Relaxed structures from a DFT study of an adlayer of NO on N/Ti-terminated TiN(100)

They can include metastable forms and reference structures, such as a clean host or a free molecule. Learned potentials proposed many of the starting structures, and made any amorphous part.

A slab (N49OTi48), relaxed in rev-vdW-DF2 with the first 48 atoms held:
98
Lattice="10.7848 0 0 -4.148 9.9552 0 0 0 22.5" pbc="T T F"
N 0.01 0 6
Ti 2.084 0.415 6
N 4.158 0.83 6
Ti 6.232 1.244 6
N 8.306 1.659 6
Ti -0.405 2.074 6
N 1.669 2.489 6
Ti 3.743 2.904 6
N 5.817 3.318 6
Ti 7.891 3.733 6
N -0.82 4.148 6
Ti 1.254 4.563 6
N 3.328 4.978 6
Ti 5.402 5.392 6
N 7.476 5.807 6
Ti -1.234 6.222 6
N 0.84 6.637 6
Ti 2.914 7.052 6
N 4.988 7.466 6
Ti 7.062 7.881 6
N -1.649 8.296 6
Ti 0.425 8.711 6
N 2.499 9.126 6
Ti 4.573 9.54 6
Ti 0.01 0 8.115
N 2.084 0.415 8.115
Ti 4.158 0.83 8.115
N 6.232 1.244 8.115
Ti 8.306 1.659 8.115
N -0.405 2.074 8.115
Ti 1.669 2.489 8.115
N 3.743 2.904 8.115
Ti 5.817 3.318 8.115
N 7.891 3.733 8.115
Ti -0.82 4.148 8.115
N 1.254 4.563 8.115
Ti 3.328 4.978 8.115
N 5.402 5.392 8.115
Ti 7.476 5.807 8.115
N -1.234 6.222 8.115
Ti 0.84 6.637 8.115
N 2.914 7.052 8.115
Ti 4.988 7.466 8.115
N 7.062 7.881 8.115
Ti -1.649 8.296 8.115
N 0.425 8.711 8.115
Ti 2.499 9.126 8.115
N 4.573 9.54 8.115
N 0.01 0 10.242
Ti 2.081 0.406 10.219
N 4.157 0.835 10.244
Ti 6.235 1.257 10.214
N 8.305 1.66 10.24
Ti -0.411 2.068 10.219
Ti 3.74 2.945 10.235
Ti 7.88 3.725 10.214
N -0.814 4.149 10.244
Ti 1.294 4.576 10.235
N 3.328 4.978 10.241
Ti 5.363 5.379 10.235
N 7.471 5.806 10.244
Ti -1.223 6.23 10.214
Ti 2.917 7.01 10.235
Ti 7.068 7.887 10.219
N -1.648 8.295 10.24
Ti 0.422 8.698 10.214
N 2.499 9.12 10.244
Ti 4.576 9.549 10.219
N 1.669 2.489 10.252
N 5.813 3.321 10.25
N 0.844 6.634 10.25
N 4.987 7.466 10.252
Ti 0.01 0 12.237
Ti 4.158 0.828 12.232
Ti 8.305 1.66 12.235
Ti 1.662 2.478 12.242
Ti 5.823 3.314 12.244
Ti -0.821 4.147 12.232
Ti 7.478 5.808 12.231
Ti 0.833 6.641 12.244
Ti 4.995 7.477 12.242
Ti -1.649 8.296 12.235
Ti 2.499 9.127 12.232
N 1.206 4.551 12.35
N 2.906 7.101 12.35
N 2.085 0.413 12.383
N 6.23 1.245 12.38
N -0.407 2.074 12.383
N 3.751 2.855 12.35
N 7.89 3.734 12.38
N 5.451 5.404 12.35
N -1.234 6.221 12.38
N 7.064 7.881 12.383
N 0.426 8.71 12.38
N 4.572 9.542 12.383
Ti 3.328 4.978 12.526
N 3.321 4.981 14.382
O 3.313 4.986 15.581

A slab (N49OTi48), relaxed in rev-vdW-DF2 with the first 48 atoms held:
98
Lattice="10.7848 0 0 -4.148 9.9552 0 0 0 22.5" pbc="T T F"
N 0.01 0 6
Ti 2.084 0.415 6
N 4.158 0.83 6
Ti 6.232 1.244 6
N 8.306 1.659 6
Ti -0.405 2.074 6
N 1.669 2.489 6
Ti 3.743 2.904 6
N 5.817 3.318 6
Ti 7.891 3.733 6
N -0.82 4.148 6
Ti 1.254 4.563 6
N 3.328 4.978 6
Ti 5.402 5.392 6
N 7.476 5.807 6
Ti -1.234 6.222 6
N 0.84 6.637 6
Ti 2.914 7.052 6
N 4.988 7.466 6
Ti 7.062 7.881 6
N -1.649 8.296 6
Ti 0.425 8.711 6
N 2.499 9.126 6
Ti 4.573 9.54 6
Ti 0.01 0 8.115
N 2.084 0.415 8.115
Ti 4.158 0.83 8.115
N 6.232 1.244 8.115
Ti 8.306 1.659 8.115
N -0.405 2.074 8.115
Ti 1.669 2.489 8.115
N 3.743 2.904 8.115
Ti 5.817 3.318 8.115
N 7.891 3.733 8.115
Ti -0.82 4.148 8.115
N 1.254 4.563 8.115
Ti 3.328 4.978 8.115
N 5.402 5.392 8.115
Ti 7.476 5.807 8.115
N -1.234 6.222 8.115
Ti 0.84 6.637 8.115
N 2.914 7.052 8.115
Ti 4.988 7.466 8.115
N 7.062 7.881 8.115
Ti -1.649 8.296 8.115
N 0.425 8.711 8.115
Ti 2.499 9.126 8.115
N 4.573 9.54 8.115
Ti 2.05 0.401 10.223
Ti 6.27 1.259 10.22
Ti -0.422 2.031 10.219
N 1.672 2.49 10.246
Ti 3.761 2.913 10.219
N 5.826 3.312 10.247
Ti 7.893 3.694 10.22
N -0.819 4.149 10.244
Ti 1.261 4.574 10.223
N 3.33 4.976 10.24
Ti 5.4 5.373 10.218
Ti -1.232 6.242 10.215
N 0.837 6.638 10.24
Ti 2.906 7.041 10.222
N 4.988 7.464 10.245
Ti 7.061 7.919 10.223
N -1.657 8.301 10.246
Ti 0.406 8.7 10.215
N 2.498 9.125 10.244
Ti 4.606 9.573 10.218
N 0.01 0 10.272
N 4.159 0.83 10.25
N 8.312 1.655 10.274
N 7.477 5.806 10.25
Ti 4.16 0.829 12.232
Ti 1.689 2.502 12.228
Ti 5.827 3.313 12.244
Ti -0.819 4.155 12.229
Ti 3.33 4.975 12.236
Ti 7.477 5.805 12.232
Ti 0.836 6.64 12.236
Ti 4.983 7.442 12.228
Ti -1.657 8.3 12.242
Ti 2.493 9.123 12.228
N -0.375 2.157 12.256
N 4.508 9.481 12.257
N 2.107 0.424 12.374
N 6.235 1.237 12.383
N 3.75 2.898 12.384
N 7.898 3.733 12.383
N 1.258 4.566 12.38
N 5.41 5.388 12.384
N -1.239 6.225 12.379
N 2.911 7.047 12.38
N 7.062 7.856 12.374
N 0.421 8.714 12.379
Ti 10.749 0.03 12.546
Ti 8.337 1.638 12.488
N 9.958 0.558 14.139
O 8.895 1.269 14.388

A slab (N52O4Ti48), relaxed in rev-vdW-DF2 with the first 48 atoms held:
104
Lattice="10.7848 0 0 -4.148 9.9552 0 0 0 22.5" pbc="T T F"
N 0.01 0 6
Ti 2.084 0.415 6
N 4.158 0.83 6
Ti 6.232 1.244 6
N 8.306 1.659 6
Ti -0.405 2.074 6
N 1.669 2.489 6
Ti 3.743 2.904 6
N 5.817 3.318 6
Ti 7.891 3.733 6
N -0.82 4.148 6
Ti 1.254 4.563 6
N 3.328 4.978 6
Ti 5.402 5.392 6
N 7.476 5.807 6
Ti -1.234 6.222 6
N 0.84 6.637 6
Ti 2.914 7.052 6
N 4.988 7.466 6
Ti 7.062 7.881 6
N -1.649 8.296 6
Ti 0.425 8.711 6
N 2.499 9.126 6
Ti 4.573 9.54 6
Ti 0.01 0 8.115
N 2.084 0.415 8.115
Ti 4.158 0.83 8.115
N 6.232 1.244 8.115
Ti 8.306 1.659 8.115
N -0.405 2.074 8.115
Ti 1.669 2.489 8.115
N 3.743 2.904 8.115
Ti 5.817 3.318 8.115
N 7.891 3.733 8.115
Ti -0.82 4.148 8.115
N 1.254 4.563 8.115
Ti 3.328 4.978 8.115
N 5.402 5.392 8.115
Ti 7.476 5.807 8.115
N -1.234 6.222 8.115
Ti 0.84 6.637 8.115
N 2.914 7.052 8.115
Ti 4.988 7.466 8.115
N 7.062 7.881 8.115
Ti -1.649 8.296 8.115
N 0.425 8.711 8.115
Ti 2.499 9.126 8.115
N 4.573 9.54 8.115
Ti 2.049 0.438 10.241
N 4.152 0.834 10.247
Ti 6.232 1.244 10.193
N 8.312 1.655 10.247
Ti -0.369 2.051 10.24
Ti 3.708 2.927 10.24
N 5.811 3.323 10.247
Ti 7.891 3.733 10.193
N -0.813 4.144 10.247
Ti 1.29 4.54 10.24
Ti 5.367 5.416 10.241
N 7.47 5.811 10.247
Ti -1.234 6.222 10.193
N 0.846 6.633 10.247
Ti 2.949 7.028 10.24
Ti 7.026 7.905 10.24
N -1.655 8.3 10.247
Ti 0.425 8.711 10.193
N 2.505 9.121 10.247
Ti 4.608 9.517 10.24
N 0.01 0 10.255
N 1.669 2.489 10.255
N 3.328 4.978 10.255
N 4.988 7.467 10.255
Ti 4.164 0.825 12.23
Ti 8.3 1.663 12.23
Ti 5.823 3.314 12.23
Ti -0.826 4.152 12.23
Ti 7.483 5.803 12.23
Ti 0.834 6.641 12.23
Ti -1.643 8.292 12.23
Ti 2.493 9.13 12.23
N 2.142 0.376 12.319
N -0.462 2.112 12.319
N 3.801 2.865 12.319
N 1.197 4.601 12.319
N 5.46 5.354 12.319
N 2.856 7.09 12.319
N 7.12 7.842 12.319
N 4.515 9.579 12.319
N 6.232 1.244 12.364
N 7.891 3.733 12.364
N -1.234 6.222 12.364
N 0.425 8.711 12.364
Ti 0.01 0 12.514
Ti 1.669 2.489 12.514
Ti 3.328 4.977 12.514
Ti 4.988 7.466 12.514
N 1.67 2.49 14.398
N 3.327 4.976 14.398
N 4.989 7.467 14.398
N -4.139 9.953 14.398
O 1.671 2.49 15.58
O 3.327 4.974 15.58
O 4.989 7.467 15.58
O -4.14 9.952 15.58

A slab (N52O4Ti48), relaxed in rev-vdW-DF2 with the first 48 atoms held:
104
Lattice="10.7848 0 0 -4.148 9.9552 0 0 0 22.5" pbc="T T F"
N 0.01 0 6
Ti 2.084 0.415 6
N 4.158 0.83 6
Ti 6.232 1.244 6
N 8.306 1.659 6
Ti -0.405 2.074 6
N 1.669 2.489 6
Ti 3.743 2.904 6
N 5.817 3.318 6
Ti 7.891 3.733 6
N -0.82 4.148 6
Ti 1.254 4.563 6
N 3.328 4.978 6
Ti 5.402 5.392 6
N 7.476 5.807 6
Ti -1.234 6.222 6
N 0.84 6.637 6
Ti 2.914 7.052 6
N 4.988 7.466 6
Ti 7.062 7.881 6
N -1.649 8.296 6
Ti 0.425 8.711 6
N 2.499 9.126 6
Ti 4.573 9.54 6
Ti 0.01 0 8.115
N 2.084 0.415 8.115
Ti 4.158 0.83 8.115
N 6.232 1.244 8.115
Ti 8.306 1.659 8.115
N -0.405 2.074 8.115
Ti 1.669 2.489 8.115
N 3.743 2.904 8.115
Ti 5.817 3.318 8.115
N 7.891 3.733 8.115
Ti -0.82 4.148 8.115
N 1.254 4.563 8.115
Ti 3.328 4.978 8.115
N 5.402 5.392 8.115
Ti 7.476 5.807 8.115
N -1.234 6.222 8.115
Ti 0.84 6.637 8.115
N 2.914 7.052 8.115
Ti 4.988 7.466 8.115
N 7.062 7.881 8.115
Ti -1.649 8.296 8.115
N 0.425 8.711 8.115
Ti 2.499 9.126 8.115
N 4.573 9.54 8.115
Ti 2.064 0.431 10.209
N 4.162 0.831 10.246
Ti 6.239 1.202 10.212
Ti -0.374 2.047 10.208
Ti 3.704 2.917 10.239
Ti 7.885 3.743 10.195
N -0.816 4.149 10.239
Ti 1.295 4.529 10.238
N 3.325 4.978 10.245
Ti 5.357 5.424 10.245
Ti -1.239 6.225 10.187
Ti 7.017 7.903 10.231
N -1.648 8.297 10.24
Ti 0.472 8.721 10.219
N 2.509 9.12 10.249
N 8.308 1.658 10.251
N 1.669 2.486 10.273
N 5.808 3.319 10.253
N 7.464 5.814 10.252
N 0.845 6.627 10.26
Ti 2.936 7.064 10.269
N 4.979 7.469 10.267
Ti 4.564 9.508 10.274
N -4.14 9.954 10.269
N 2.176 0.382 12.245
Ti 4.16 0.841 12.236
Ti 8.296 1.663 12.229
N -0.467 2.152 12.247
Ti 5.834 3.319 12.229
Ti -0.82 4.162 12.221
Ti 7.473 5.804 12.233
Ti 0.842 6.639 12.241
Ti -1.641 8.273 12.216
N 6.224 1.278 12.345
N 5.458 5.364 12.321
N 2.844 7.029 12.267
N 0.392 8.694 12.344
N 4.599 9.613 12.308
N 3.747 2.848 12.35
N 7.88 3.738 12.363
N 1.2 4.541 12.354
N -1.238 6.223 12.36
N 7.103 7.87 12.354
Ti 0.058 0.064 12.549
Ti 1.613 2.41 12.547
Ti 3.314 4.939 12.504
Ti 4.987 7.482 12.5
Ti 2.486 9.13 12.535
N 0.617 0.91 14.106
N 3.348 4.976 14.388
N 4.841 7.501 14.399
N 2.546 9.064 14.417
O 1.315 1.948 14.458
O 3.381 5.012 15.569
O 4.739 7.499 15.571
O 2.6 8.993 15.598

A slab (N52O4Ti48), relaxed in rev-vdW-DF2 with the first 48 atoms held:
104
Lattice="10.7848 0 0 -4.148 9.9552 0 0 0 22.5" pbc="T T F"
N 0.01 0 6
Ti 2.084 0.415 6
N 4.158 0.83 6
Ti 6.232 1.244 6
N 8.306 1.659 6
Ti -0.405 2.074 6
N 1.669 2.489 6
Ti 3.743 2.904 6
N 5.817 3.318 6
Ti 7.891 3.733 6
N -0.82 4.148 6
Ti 1.254 4.563 6
N 3.328 4.978 6
Ti 5.402 5.392 6
N 7.476 5.807 6
Ti -1.234 6.222 6
N 0.84 6.637 6
Ti 2.914 7.052 6
N 4.988 7.466 6
Ti 7.062 7.881 6
N -1.649 8.296 6
Ti 0.425 8.711 6
N 2.499 9.126 6
Ti 4.573 9.54 6
Ti 0.01 0 8.115
N 2.084 0.415 8.115
Ti 4.158 0.83 8.115
N 6.232 1.244 8.115
Ti 8.306 1.659 8.115
N -0.405 2.074 8.115
Ti 1.669 2.489 8.115
N 3.743 2.904 8.115
Ti 5.817 3.318 8.115
N 7.891 3.733 8.115
Ti -0.82 4.148 8.115
N 1.254 4.563 8.115
Ti 3.328 4.978 8.115
N 5.402 5.392 8.115
Ti 7.476 5.807 8.115
N -1.234 6.222 8.115
Ti 0.84 6.637 8.115
N 2.914 7.052 8.115
Ti 4.988 7.466 8.115
N 7.062 7.881 8.115
Ti -1.649 8.296 8.115
N 0.425 8.711 8.115
Ti 2.499 9.126 8.115
N 4.573 9.54 8.115
Ti 2.116 0.461 10.242
Ti 6.2 1.199 10.242
N 8.307 1.664 10.249
Ti -0.36 2.094 10.218
N 1.675 2.485 10.245
Ti 3.713 2.856 10.242
Ti 7.897 3.776 10.223
Ti 1.254 4.514 10.218
N 3.333 4.98 10.249
Ti 5.44 5.414 10.223
N 7.476 5.807 10.23
Ti -1.272 6.2 10.223
N 0.835 6.634 10.249
Ti 2.914 7.1 10.218
Ti 7.056 7.838 10.223
Ti 0.454 8.758 10.242
N 2.493 9.13 10.245
Ti 4.528 9.521 10.218
N -4.139 9.95 10.249
N 4.158 0.83 10.26
N 5.817 3.318 10.256
N -0.817 4.146 10.258
N 4.985 7.468 10.257
N -1.649 8.296 10.256
Ti 8.312 1.67 12.228
Ti 5.819 3.322 12.237
Ti -0.815 4.145 12.248
Ti 3.336 4.987 12.228
Ti 0.832 6.627 12.228
Ti 4.982 7.47 12.248
Ti -1.651 8.293 12.237
Ti -4.144 9.944 12.228
N 2.048 0.352 12.31
N 6.268 1.308 12.31
N -0.438 2.068 12.343
N 3.788 2.961 12.31
N 7.905 3.692 12.338
N 1.247 4.596 12.343
N 5.358 5.389 12.338
N -1.191 6.225 12.338
N 2.921 7.019 12.343
N 7.048 7.923 12.338
N 0.38 8.653 12.31
N 4.606 9.546 12.344
Ti 4.158 0.829 12.518
Ti 1.677 2.484 12.51
Ti 7.476 5.808 12.5
Ti 2.491 9.131 12.511
N 4.161 0.828 14.402
N 1.765 2.427 14.387
N 7.472 5.812 14.368
N 2.402 9.19 14.388
O 4.162 0.828 15.583
O 1.825 2.39 15.57
O 7.469 5.817 15.557
O 2.343 9.229 15.571

A slab (N52O4Ti48), relaxed in rev-vdW-DF2 with the first 48 atoms held:
104
Lattice="10.7848 0 0 -4.148 9.9552 0 0 0 22.5" pbc="T T F"
N 0.01 0 6
Ti 2.084 0.415 6
N 4.158 0.83 6
Ti 6.232 1.244 6
N 8.306 1.659 6
Ti -0.405 2.074 6
N 1.669 2.489 6
Ti 3.743 2.904 6
N 5.817 3.318 6
Ti 7.891 3.733 6
N -0.82 4.148 6
Ti 1.254 4.563 6
N 3.328 4.978 6
Ti 5.402 5.392 6
N 7.476 5.807 6
Ti -1.234 6.222 6
N 0.84 6.637 6
Ti 2.914 7.052 6
N 4.988 7.466 6
Ti 7.062 7.881 6
N -1.649 8.296 6
Ti 0.425 8.711 6
N 2.499 9.126 6
Ti 4.573 9.54 6
Ti 0.01 0 8.115
N 2.084 0.415 8.115
Ti 4.158 0.83 8.115
N 6.232 1.244 8.115
Ti 8.306 1.659 8.115
N -0.405 2.074 8.115
Ti 1.669 2.489 8.115
N 3.743 2.904 8.115
Ti 5.817 3.318 8.115
N 7.891 3.733 8.115
Ti -0.82 4.148 8.115
N 1.254 4.563 8.115
Ti 3.328 4.978 8.115
N 5.402 5.392 8.115
Ti 7.476 5.807 8.115
N -1.234 6.222 8.115
Ti 0.84 6.637 8.115
N 2.914 7.052 8.115
Ti 4.988 7.466 8.115
N 7.062 7.881 8.115
Ti -1.649 8.296 8.115
N 0.425 8.711 8.115
Ti 2.499 9.126 8.115
N 4.573 9.54 8.115
Ti 2.089 0.461 10.216
Ti 6.226 1.198 10.216
Ti -0.375 2.118 10.244
N 1.666 2.491 10.247
Ti 3.703 2.881 10.216
N 5.817 3.318 10.241
Ti 7.932 3.756 10.216
N -0.816 4.145 10.247
Ti 1.225 4.519 10.244
Ti 5.408 5.439 10.216
Ti -1.24 6.176 10.216
Ti 2.943 7.096 10.244
N 4.984 7.469 10.247
Ti 7.021 7.858 10.216
N -1.649 8.296 10.241
Ti 0.465 8.734 10.216
N 2.502 9.123 10.247
Ti 4.543 9.496 10.244
N 0.006 0.003 10.256
N 4.158 0.83 10.255
N 8.31 1.657 10.256
N 3.325 4.98 10.256
N 7.476 5.807 10.255
N 0.843 6.634 10.256
Ti 0.009 0.001 12.236
Ti 4.158 0.83 12.247
Ti 8.307 1.658 12.236
Ti 5.817 3.318 12.216
Ti 3.327 4.978 12.236
Ti 7.476 5.807 12.247
Ti 0.841 6.636 12.236
Ti -1.649 8.296 12.216
N 2.094 0.379 12.343
N 6.221 1.28 12.343
N -0.446 2.013 12.305
N 3.78 2.908 12.343
N 7.854 3.729 12.343
N 1.295 4.624 12.304
N 5.413 5.357 12.343
N -1.245 6.258 12.343
N 2.873 6.991 12.305
N 7.099 7.885 12.343
N 0.388 8.707 12.343
N 4.614 9.601 12.304
Ti 1.67 2.488 12.512
Ti -0.821 4.149 12.512
Ti 4.988 7.466 12.512
Ti 2.498 9.126 12.512
N 1.586 2.544 14.392
N -0.736 4.094 14.392
N 4.905 7.522 14.392
N 2.583 9.072 14.392
O 1.518 2.59 15.573
O -0.666 4.05 15.574
O 4.836 7.568 15.573
O 2.653 9.028 15.574

A slab (N56O8Ti48), relaxed in rev-vdW-DF2 with the first 48 atoms held:
112
Lattice="10.7848 0 0 -4.148 9.9552 0 0 0 22.5" pbc="T T F"
N 0.01 0 6
Ti 2.084 0.415 6
N 4.158 0.83 6
Ti 6.232 1.244 6
N 8.306 1.659 6
Ti -0.405 2.074 6
N 1.669 2.489 6
Ti 3.743 2.904 6
N 5.817 3.318 6
Ti 7.891 3.733 6
N -0.82 4.148 6
Ti 1.254 4.563 6
N 3.328 4.978 6
Ti 5.402 5.392 6
N 7.476 5.807 6
Ti -1.234 6.222 6
N 0.84 6.637 6
Ti 2.914 7.052 6
N 4.988 7.466 6
Ti 7.062 7.881 6
N -1.649 8.296 6
Ti 0.425 8.711 6
N 2.499 9.126 6
Ti 4.573 9.54 6
Ti 0.01 0 8.115
N 2.084 0.415 8.115
Ti 4.158 0.83 8.115
N 6.232 1.244 8.115
Ti 8.306 1.659 8.115
N -0.405 2.074 8.115
Ti 1.669 2.489 8.115
N 3.743 2.904 8.115
Ti 5.817 3.318 8.115
N 7.891 3.733 8.115
Ti -0.82 4.148 8.115
N 1.254 4.563 8.115
Ti 3.328 4.978 8.115
N 5.402 5.392 8.115
Ti 7.476 5.807 8.115
N -1.234 6.222 8.115
Ti 0.84 6.637 8.115
N 2.914 7.052 8.115
Ti 4.988 7.466 8.115
N 7.062 7.881 8.115
Ti -1.649 8.296 8.115
N 0.425 8.711 8.115
Ti 2.499 9.126 8.115
N 4.573 9.54 8.115
Ti 2.048 0.439 10.225
Ti 6.27 1.219 10.225
Ti 3.705 2.929 10.225
Ti 7.927 3.709 10.225
Ti 5.366 5.417 10.225
Ti -1.196 6.196 10.225
Ti 7.023 7.907 10.225
Ti 0.461 8.687 10.225
N 0.005 0.002 10.261
N 4.158 0.83 10.255
N 8.309 1.655 10.261
Ti -0.405 2.074 10.267
N 1.666 2.492 10.261
N 5.817 3.318 10.255
N -0.815 4.146 10.261
Ti 1.254 4.563 10.282
N 3.324 4.979 10.261
N 7.476 5.807 10.255
N 0.843 6.633 10.261
Ti 2.914 7.052 10.267
N 4.984 7.47 10.261
N -1.649 8.296 10.255
N 2.504 9.124 10.261
Ti 4.573 9.54 10.282
Ti 4.159 0.831 12.231
N -0.405 2.074 12.201
Ti 5.816 3.317 12.232
N 1.254 4.563 12.24
Ti 7.477 5.808 12.232
N 2.913 7.051 12.201
Ti -1.65 8.295 12.231
N 4.572 9.54 12.24
N 2.122 0.39 12.322
N 6.201 1.264 12.335
N 3.774 2.883 12.335
N 7.853 3.758 12.322
N 5.44 5.367 12.322
N -1.265 6.242 12.335
N 7.092 7.861 12.335
N 0.387 8.736 12.322
Ti 0.006 0.012 12.545
Ti 8.318 1.66 12.547
Ti 1.657 2.487 12.546
Ti -0.816 4.136 12.545
Ti 3.325 4.99 12.546
Ti 0.853 6.638 12.546
Ti 4.975 7.465 12.546
Ti 2.502 9.113 12.546
N 10.711 0.148 14.461
N 8.472 1.64 14.462
N 1.503 2.506 14.462
N -0.738 4 14.461
N 3.247 5.125 14.461
N 1.007 6.617 14.462
N 4.82 7.485 14.462
N 2.58 8.976 14.462
O 10.655 0.252 15.632
O 8.59 1.63 15.633
O 1.385 2.516 15.633
O -0.684 3.896 15.631
O 3.192 5.229 15.632
O 1.124 6.606 15.633
O 4.701 7.496 15.633
O 2.636 8.87 15.632

A slab (N56O8Ti48), relaxed in rev-vdW-DF2 with the first 48 atoms held:
112
Lattice="10.7848 0 0 -4.148 9.9552 0 0 0 22.5" pbc="T T F"
N 0.01 0 6
Ti 2.084 0.415 6
N 4.158 0.83 6
Ti 6.232 1.244 6
N 8.306 1.659 6
Ti -0.405 2.074 6
N 1.669 2.489 6
Ti 3.743 2.904 6
N 5.817 3.318 6
Ti 7.891 3.733 6
N -0.82 4.148 6
Ti 1.254 4.563 6
N 3.328 4.978 6
Ti 5.402 5.392 6
N 7.476 5.807 6
Ti -1.234 6.222 6
N 0.84 6.637 6
Ti 2.914 7.052 6
N 4.988 7.466 6
Ti 7.062 7.881 6
N -1.649 8.296 6
Ti 0.425 8.711 6
N 2.499 9.126 6
Ti 4.573 9.54 6
Ti 0.01 0 8.115
N 2.084 0.415 8.115
Ti 4.158 0.83 8.115
N 6.232 1.244 8.115
Ti 8.306 1.659 8.115
N -0.405 2.074 8.115
Ti 1.669 2.489 8.115
N 3.743 2.904 8.115
Ti 5.817 3.318 8.115
N 7.891 3.733 8.115
Ti -0.82 4.148 8.115
N 1.254 4.563 8.115
Ti 3.328 4.978 8.115
N 5.402 5.392 8.115
Ti 7.476 5.807 8.115
N -1.234 6.222 8.115
Ti 0.84 6.637 8.115
N 2.914 7.052 8.115
Ti 4.988 7.466 8.115
N 7.062 7.881 8.115
Ti -1.649 8.296 8.115
N 0.425 8.711 8.115
Ti 2.499 9.126 8.115
N 4.573 9.54 8.115
Ti 2.048 0.439 10.225
Ti 6.27 1.219 10.225
Ti 3.705 2.929 10.225
Ti 7.927 3.709 10.225
Ti 5.366 5.417 10.225
Ti -1.196 6.196 10.225
Ti 7.023 7.907 10.225
Ti 0.461 8.687 10.225
N 0.005 0.002 10.261
N 4.158 0.83 10.255
N 8.309 1.655 10.261
Ti -0.405 2.074 10.268
N 1.666 2.492 10.261
N 5.817 3.318 10.255
N -0.815 4.146 10.261
Ti 1.254 4.563 10.282
N 3.324 4.979 10.261
N 7.476 5.807 10.255
N 0.843 6.633 10.261
Ti 2.914 7.051 10.268
N 4.984 7.47 10.261
N -1.649 8.296 10.255
N 2.503 9.124 10.261
Ti 4.573 9.54 10.282
Ti 4.159 0.831 12.232
N -0.405 2.074 12.202
Ti 5.816 3.317 12.232
N 1.254 4.563 12.24
Ti 7.477 5.808 12.232
N 2.913 7.051 12.202
Ti -1.65 8.294 12.232
N 4.572 9.54 12.24
N 2.121 0.389 12.322
N 6.201 1.265 12.335
N 3.774 2.883 12.334
N 7.853 3.758 12.322
N 5.44 5.367 12.322
N -1.266 6.242 12.335
N 7.092 7.861 12.334
N 0.387 8.736 12.322
Ti 0.006 0.011 12.546
Ti 8.318 1.66 12.546
Ti 1.657 2.488 12.546
Ti -0.816 4.136 12.546
Ti 3.324 4.989 12.546
Ti 0.852 6.638 12.546
Ti 4.975 7.465 12.546
Ti 2.502 9.114 12.546
N 10.713 0.143 14.462
N 8.47 1.638 14.461
N 1.505 2.509 14.462
N -0.738 4.003 14.461
N 3.245 5.121 14.461
N 1.003 6.616 14.462
N 4.824 7.486 14.462
N 2.58 8.98 14.461
O 10.657 0.247 15.632
O 8.587 1.626 15.632
O 1.387 2.52 15.633
O -0.682 3.899 15.632
O 3.189 5.225 15.632
O 1.12 6.604 15.633
O 4.706 7.497 15.633
O 2.636 8.876 15.632

A slab (N56O8Ti48), relaxed in rev-vdW-DF2 with the first 48 atoms held:
112
Lattice="10.7848 0 0 -4.148 9.9552 0 0 0 22.5" pbc="T T F"
N 0.01 0 6
Ti 2.084 0.415 6
N 4.158 0.83 6
Ti 6.232 1.244 6
N 8.306 1.659 6
Ti -0.405 2.074 6
N 1.669 2.489 6
Ti 3.743 2.904 6
N 5.817 3.318 6
Ti 7.891 3.733 6
N -0.82 4.148 6
Ti 1.254 4.563 6
N 3.328 4.978 6
Ti 5.402 5.392 6
N 7.476 5.807 6
Ti -1.234 6.222 6
N 0.84 6.637 6
Ti 2.914 7.052 6
N 4.988 7.466 6
Ti 7.062 7.881 6
N -1.649 8.296 6
Ti 0.425 8.711 6
N 2.499 9.126 6
Ti 4.573 9.54 6
Ti 0.01 0 8.115
N 2.084 0.415 8.115
Ti 4.158 0.83 8.115
N 6.232 1.244 8.115
Ti 8.306 1.659 8.115
N -0.405 2.074 8.115
Ti 1.669 2.489 8.115
N 3.743 2.904 8.115
Ti 5.817 3.318 8.115
N 7.891 3.733 8.115
Ti -0.82 4.148 8.115
N 1.254 4.563 8.115
Ti 3.328 4.978 8.115
N 5.402 5.392 8.115
Ti 7.476 5.807 8.115
N -1.234 6.222 8.115
Ti 0.84 6.637 8.115
N 2.914 7.052 8.115
Ti 4.988 7.466 8.115
N 7.062 7.881 8.115
Ti -1.649 8.296 8.115
N 0.425 8.711 8.115
Ti 2.499 9.126 8.115
N 4.573 9.54 8.115
Ti 6.232 1.244 10.189
Ti 3.687 2.941 10.23
Ti 7.924 3.782 10.22
Ti 0.392 8.662 10.22
Ti 4.629 9.503 10.23
N 0.015 -0.001 10.262
Ti 2.052 0.406 10.252
N 4.152 0.832 10.258
N 8.312 1.657 10.258
Ti -0.373 2.083 10.252
N 1.664 2.49 10.262
N 5.813 3.323 10.258
N -0.821 4.149 10.261
Ti 1.235 4.576 10.26
N 3.326 4.982 10.262
Ti 5.398 5.425 10.252
N 7.477 5.807 10.261
Ti -1.234 6.222 10.274
N 0.839 6.637 10.261
Ti 2.918 7.019 10.252
N 4.99 7.462 10.262
Ti 7.081 7.868 10.259
N -1.648 8.295 10.261
N 2.503 9.121 10.258
Ti 4.154 0.829 12.232
Ti 8.31 1.66 12.232
Ti 5.816 3.322 12.232
N 1.247 4.567 12.192
N -1.234 6.222 12.243
N 7.068 7.877 12.191
Ti 2.5 9.122 12.232
N 2.132 0.431 12.302
N 6.232 1.244 12.349
N -0.453 2.058 12.302
N 3.783 2.877 12.331
N 7.872 3.705 12.342
N 5.406 5.342 12.302
N 2.91 7.102 12.302
N 0.444 8.739 12.342
N 4.533 9.567 12.331
Ti 1.656 2.511 12.538
Ti 3.303 4.981 12.538
Ti 7.482 5.822 12.55
Ti 0.834 6.622 12.549
Ti 5.013 7.462 12.538
Ti -4.125 9.933 12.537
Ti -0.808 4.159 12.55
Ti -1.661 8.285 12.55
N 1.581 2.66 14.45
N -0.657 4.234 14.47
N 3.135 4.992 14.45
N 7.494 5.992 14.47
N 0.821 6.451 14.47
N 5.18 7.45 14.45
N -1.814 8.209 14.47
N -4.05 9.782 14.45
O 1.546 2.762 15.622
O -0.539 4.269 15.64
O 3.027 4.985 15.622
O 7.481 6.114 15.639
O 0.834 6.329 15.639
O 5.287 7.458 15.622
O -1.932 8.173 15.64
O -4.017 9.68 15.622
